Relaxed structures from a DFT study of Sn on Si's site next to a vacancy of O in SiO2 (P3221)

They can include metastable forms and reference structures, such as a clean host or a free molecule. Learned potentials proposed many of the starting structures, and made any amorphous part.

A periodic cell (O95Si47Sn, charge +1, net moment 1 μB), relaxed in HSE06:
143
Lattice="-12.2981 4.2602 0 -2.4596 -12.7805 0 7.3788 4.2602 10.8321" pbc="T T T"
Si -8.453 -6.287 0.042
Si -10.989 -2.043 0.019
Sn -13.119 -6.185 0.085
O -7.1 2.472 0.511
O -4.575 -10.322 0.63
O -6.98 -5.988 0.61
O -2.12 -6.001 0.611
O -9.528 -1.769 0.636
O -4.607 -1.768 0.63
O -11.976 2.485 0.622
O -7.061 -2.482 1.149
O -9.522 1.727 1.117
O -4.616 1.785 1.122
O -4.544 -6.709 1.209
O -11.972 -2.532 1.199
O -2.146 -2.463 1.169
O -9.325 -6.817 1.319
O -2.111 -11.092 1.38
Si -6.099 2.018 1.685
Si -3.605 -10.776 1.847
Si -1.145 -6.505 1.795
Si -5.998 -6.437 1.811
Si -8.504 -2.21 1.795
Si -3.606 -2.234 1.808
Si -10.96 2.017 1.776
O -1.659 -7.892 2.436
O -6.603 0.701 2.44
O -6.554 -7.8 2.497
O -9.014 -3.583 2.481
O -4.099 -3.613 2.482
O 0.813 -3.579 2.496
O -1.732 0.657 2.5
O -11.185 -7.984 2.734
Si -10.027 -6.902 2.731
O -6.065 3.242 2.77
O -1.065 -5.367 2.939
O -8.438 -1.087 2.946
O 1.471 -1.052 2.857
O -3.621 -9.592 2.956
O -6.008 -5.318 2.965
O -3.583 -1.112 2.968
O -10.615 -5.501 3.227
Si -7.551 -8.517 3.5
Si -2.635 -8.486 3.577
Si -5.054 -4.2 3.638
Si -0.15 -4.227 3.616
Si -2.664 0.025 3.637
Si -7.517 0.058 3.604
Si -9.839 -4.154 3.724
Si -9.954 4.255 3.681
O -8.731 -7.262 3.936
O -3.526 -7.296 4.186
O 1.434 1.211 4.183
O -10.855 -3.103 4.346
O -5.985 -3.056 4.273
O -1.092 -3.092 4.264
O -8.47 1.181 4.257
O -3.616 1.178 4.257
O -1.735 -9.121 4.758
O -4.178 -4.858 4.822
O 0.771 -4.865 4.778
O -8.819 -4.739 4.85
O -6.566 -0.553 4.751
O -1.732 -0.599 4.799
O -4.355 3.654 4.775
O -9.227 3.601 4.95
Si -8.57 -6.225 5.376
Si -3.613 -6.249 5.403
Si -1.167 -1.973 5.425
Si -6.065 -1.928 5.427
Si -3.726 2.277 5.424
Si 1.229 2.269 5.384
Si 1.306 -6.205 5.479
Si -8.602 2.219 5.483
O -7.082 -6.392 5.882
O -2.177 -6.002 6.081
O -9.557 -1.672 6.145
O -4.617 -1.704 6.096
O 0.297 -1.733 6.06
O -2.287 2.536 6.093
O 2.637 2.522 6.123
O -7.148 2.562 6.079
O 0.166 1.686 6.444
O -7.195 6.008 6.395
O -4.609 -6.875 6.513
O 0.283 -6.733 6.6
O 2.72 -2.618 6.623
O -2.152 -2.473 6.599
O -7.092 -2.412 6.567
O -4.712 1.768 6.579
Si -6.07 -6.677 7.136
Si -1.18 -6.524 7.236
Si -3.62 -2.288 7.223
Si 1.269 -2.27 7.236
Si -6.158 2.017 7.231
Si -1.236 1.958 7.185
Si 3.706 2 7.2
Si -8.523 -2.207 7.27
O -1.692 -7.93 7.829
O -4.114 -3.722 7.759
O -9.026 -3.629 7.84
O -6.712 0.63 7.805
O 0.678 -3.624 7.865
O -1.744 0.576 7.857
O 3.257 0.612 7.865
O -4.123 4.78 7.878
O -6.068 -5.443 8.164
O 3.905 3.105 8.342
O -1.114 -5.441 8.431
O 1.39 -1.147 8.389
O -1.059 3.041 8.361
O -6.059 3.106 8.415
O 3.846 -5.418 8.491
O -3.558 -1.241 8.468
Si -5.12 -4.337 8.866
Si 2.356 -8.524 9.005
Si 2.315 0.004 9.031
Si -0.153 4.211 8.987
Si -0.168 -4.298 9.052
Si -2.616 -0.064 9.053
Si -7.575 0.073 9.055
Si -5.083 4.215 9.051
O -6.056 -3.18 9.458
O 3.749 -3.032 9.63
O 1.371 1.156 9.642
O -1.135 5.325 9.604
O 1.398 -7.408 9.656
O -3.547 1.062 9.725
O -5.987 5.388 9.674
O -1.095 -3.19 9.773
O -4.233 -4.971 10.065
O 0.839 -4.899 10.158
O -1.697 -0.692 10.236
O 3.24 -0.563 10.224
O -4.153 3.58 10.2
O 0.791 3.644 10.168
O 5.742 3.632 10.161
O -6.598 -0.318 10.261
Si -1.195 6.466 10.736
Si 1.354 -6.28 10.806
Si 3.787 -1.953 10.827
Si 1.32 2.266 10.812
Si 6.238 2.258 10.827

A periodic cell (O95Si47Sn), relaxed in HSE06:
143
Lattice="-12.2981 4.2602 0 -2.4596 -12.7805 0 7.3788 4.2602 10.8321" pbc="T T T"
Si -8.504 -6.273 0.008
Si -3.594 -6.261 0.037
Si -1.148 -2.011 0.001
O -4.611 -10.269 0.644
O -7.035 -6.023 0.625
O -11.782 -5.807 0.576
O -4.618 -1.774 0.644
O -7.086 2.498 0.636
O -2.147 -5.977 0.674
O -9.546 -1.791 0.654
O -12.002 2.494 0.654
O -12.016 -2.534 1.142
O -7.077 -2.508 1.146
O -9.539 1.746 1.139
O -4.62 1.783 1.145
O -9.464 -6.763 1.205
O -4.598 -6.745 1.194
O -2.162 -2.513 1.153
O -2.161 -10.941 1.294
Si -3.64 -10.757 1.85
Si -10.952 -6.463 1.775
Si -6.068 -6.515 1.815
Si -1.15 -6.525 1.821
Si -8.523 -2.27 1.807
Si -3.614 -2.273 1.803
Si -10.983 1.999 1.799
Si -6.075 2.011 1.792
O -1.707 -7.933 2.385
O -11.555 -7.841 2.37
O -4.126 -3.66 2.444
O -11.508 0.618 2.447
O -6.575 0.626 2.443
O -6.59 -7.894 2.454
O -9.027 -3.646 2.466
O -1.735 0.64 2.46
O -3.648 -9.625 3.012
O -10.872 -5.427 3.019
O -6.008 -5.398 2.975
O -1.046 -5.44 3.001
O -3.558 -1.162 2.969
O -8.44 -1.141 2.955
O 1.408 -1.145 2.956
O -6.009 3.129 2.952
Si -7.533 -8.518 3.605
Si -2.626 -8.526 3.59
Si -9.955 -4.264 3.632
Si -5.064 -4.262 3.612
Si -0.129 -4.264 3.615
Si -7.506 0 3.6
Si -2.641 -0.009 3.616
Si -9.96 4.283 3.561
O -3.488 -7.327 4.215
O -5.992 -3.107 4.236
O -1.083 -3.132 4.244
O -8.448 1.132 4.245
O -8.466 -7.379 4.254
O -10.899 -3.116 4.254
O -3.587 1.109 4.283
O 1.397 1.118 4.267
O -1.676 -9.156 4.729
O -8.987 3.652 4.695
O -9.014 -4.862 4.8
O -4.147 -4.874 4.789
O 0.808 -4.871 4.778
O -6.575 -0.617 4.767
O -1.686 -0.629 4.757
O -4.151 3.625 4.765
Si -8.527 -6.266 5.42
Si -3.606 -6.257 5.41
Si 1.307 -6.262 5.415
Si -6.064 -2.003 5.406
Si -1.158 -2.005 5.396
Si -8.526 2.272 5.381
Si -3.628 2.252 5.419
Si 1.301 2.254 5.401
O 0.298 -1.755 6.032
O -7.07 -6.062 6.065
O -2.168 -6 6.081
O -9.543 -1.762 6.075
O -4.62 -1.779 6.077
O -7.084 2.472 6.074
O -2.172 2.489 6.056
O 2.743 2.514 6.068
O -4.615 -6.841 6.521
O 2.754 -2.465 6.539
O 0.291 -6.765 6.558
O -7.085 -2.503 6.55
O -2.146 -2.5 6.565
O -4.619 1.77 6.599
O 0.286 1.762 6.557
O -7.089 6.025 6.567
Si -6.052 -6.589 7.199
Si -1.154 -6.518 7.222
Si -8.53 -2.286 7.208
Si -3.601 -2.3 7.218
Si 1.298 -2.25 7.19
Si -6.072 2.005 7.233
Si -1.164 1.994 7.213
Si 3.756 2.008 7.214
O -4.073 -3.707 7.828
O 0.793 -3.63 7.845
O -4.134 4.816 7.841
O -1.672 -7.902 7.858
O -9.048 -3.653 7.867
O -6.553 0.608 7.909
O -1.687 0.616 7.863
O 3.246 0.622 7.854
O -5.933 -5.498 8.364
O -1.057 -5.407 8.385
O 3.841 -5.412 8.372
O -3.537 -1.179 8.387
O 1.37 -1.137 8.355
O -6.028 3.109 8.404
O -1.082 3.113 8.373
O 3.832 3.119 8.381
Si 2.315 -8.531 9.029
Si -5.06 -4.29 8.98
Si -0.127 -4.258 9.016
Si -7.509 -0.036 9.021
Si -2.595 -0.035 9.027
Si 2.318 -0.015 9.006
Si -5.06 4.239 9.027
Si -0.144 4.253 9.016
O -6.058 -3.162 9.472
O 1.392 -7.382 9.674
O -1.062 -3.131 9.678
O -3.551 1.091 9.68
O 1.395 1.115 9.679
O -5.976 5.39 9.674
O -1.073 5.393 9.664
O 3.914 -3.206 9.79
O 3.263 -0.677 10.136
O -4.139 -4.88 10.176
O 0.826 -4.874 10.161
O -1.639 -0.639 10.173
O -4.128 3.6 10.177
O 0.794 3.619 10.167
O 5.703 3.621 10.184
Sn -6.17 -1.585 10.612
Si 1.319 -6.254 10.826
Si -3.612 2.224 10.829
Si 1.311 2.246 10.824
Si -1.16 6.523 10.815

A periodic cell (O95Si47Sn, charge -1, net moment 1 μB), relaxed in HSE06:
143
Lattice="-12.2981 4.2602 0 -2.4596 -12.7805 0 7.3788 4.2602 10.8321" pbc="T T T"
Si -8.441 -6.313 0.05
Si -10.977 -2.023 0.004
Si -6.078 -2.007 0.001
O -11.535 -6.249 0.414
O -2.116 -6.082 0.543
O -6.93 -6.055 0.566
O -4.628 -1.753 0.649
O -9.527 -1.75 0.646
O -11.996 2.51 0.632
O -7.104 2.543 0.623
O -4.618 -10.277 0.663
O -2.16 -2.462 1.143
O -9.539 1.75 1.132
O -4.644 1.776 1.121
O -4.527 -6.759 1.216
O -11.978 -2.476 1.186
O -7.081 -2.511 1.159
O -2.123 -10.93 1.265
O -9.241 -6.829 1.352
Si -3.582 -10.75 1.828
Si -10.812 -6.629 1.753
Si -6.006 -6.52 1.805
Si -1.165 -6.514 1.772
Si -8.531 -2.255 1.81
Si -3.609 -2.239 1.8
Si -10.982 2.023 1.784
Si -6.09 2.041 1.771
O -4.108 -3.626 2.446
O -11.511 0.644 2.431
O -6.61 0.664 2.425
O -11.382 -7.966 2.471
O -6.54 -7.879 2.481
O -1.703 -7.861 2.467
O -9.068 -3.62 2.461
O -1.695 0.655 2.468
O -10.89 -5.475 2.903
O -5.984 -5.373 2.942
O -1.148 -5.336 2.874
O 1.405 -1.123 2.942
O -5.981 3.15 2.935
O -3.628 -9.612 2.998
O -8.44 -1.127 2.955
O -3.545 -1.129 2.964
Si -7.506 -8.508 3.609
Si -2.642 -8.508 3.614
Si -10.028 -4.305 3.565
Si -5.052 -4.24 3.601
Si -0.178 -4.247 3.554
Si -7.512 0.02 3.594
Si -2.616 0.017 3.612
Si -9.942 4.269 3.582
O -11.06 -3.217 4.166
O -5.983 -3.095 4.237
O -1.084 -3.103 4.227
O 1.42 1.154 4.222
O -8.444 -7.381 4.268
O -3.547 -7.355 4.278
O -8.461 1.137 4.256
O -3.577 1.122 4.276
O 0.724 -4.946 4.691
O -6.551 -0.596 4.734
O -1.697 -9.146 4.759
O -9.095 -4.884 4.754
O -4.133 -4.861 4.771
O -1.682 -0.612 4.769
O -9.077 3.632 4.791
O -4.145 3.621 4.78
Si 1.232 -6.341 5.309
Si -8.551 -6.25 5.409
Si -3.632 -6.24 5.433
Si -6.07 -1.981 5.404
Si -1.161 -1.996 5.398
Si -3.647 2.238 5.435
Si -8.549 2.254 5.417
Si 1.293 2.253 5.389
O -9.568 -1.908 5.845
O 0.294 -1.756 6.041
O -7.107 -5.991 6.066
O -2.182 -6.005 6.087
O -4.632 -1.766 6.09
O -7.101 2.502 6.067
O -2.199 2.451 6.102
O 2.729 2.506 6.072
O 0.275 -6.78 6.53
O -7.122 -2.465 6.519
O -2.162 -2.511 6.546
O 0.276 1.738 6.535
O -4.653 -6.745 6.569
O 2.74 -2.517 6.565
O -4.659 1.742 6.587
O -7.102 6.026 6.562
Si -8.609 -2.256 7.094
Si -6.1 -6.485 7.231
Si -1.158 -6.526 7.217
Si -3.607 -2.291 7.227
Si 1.29 -2.255 7.207
Si -6.114 1.982 7.233
Si -1.155 1.975 7.234
Si 3.748 2.011 7.217
O 3.218 -7.875 7.817
O -4.082 -3.689 7.845
O -1.666 -7.91 7.861
O 0.75 -3.623 7.85
O -6.655 0.614 7.872
O -1.621 0.605 7.936
O 3.248 0.632 7.878
O -4.16 4.901 7.856
O 3.58 -5.267 8.099
O -6.019 -5.377 8.378
O -1.05 -5.429 8.389
O -3.492 -1.158 8.372
O 1.372 -1.127 8.356
O -6.018 3.117 8.376
O -1.072 3.121 8.368
O 3.83 3.136 8.368
Si 2.324 -8.507 8.997
Si -0.134 -4.273 9.029
Si -5.121 -4.173 9.015
Si -7.659 -0.107 8.955
Si 2.316 -0.011 9.026
Si -5.068 4.245 9.015
Si -0.148 4.264 9.022
Si -2.556 -0.06 9.078
O -6.051 -2.987 9.466
O 1.396 -7.384 9.674
O -1.076 -3.162 9.708
O 3.761 -3.175 9.657
O -3.505 1.073 9.726
O 1.387 1.127 9.683
O -5.996 5.367 9.696
O -1.07 5.415 9.656
O -4.113 3.592 10.14
O 5.727 3.627 10.129
O -4.207 -4.869 10.172
O 0.83 -4.88 10.165
O -1.617 -0.682 10.234
O 3.245 -0.659 10.173
O 0.777 3.627 10.182
Sn -6.019 -1.364 10.694
Si 1.328 -6.26 10.829
Si 3.774 -2.047 10.8
Si 6.236 2.268 10.813
Si -1.182 6.557 10.799
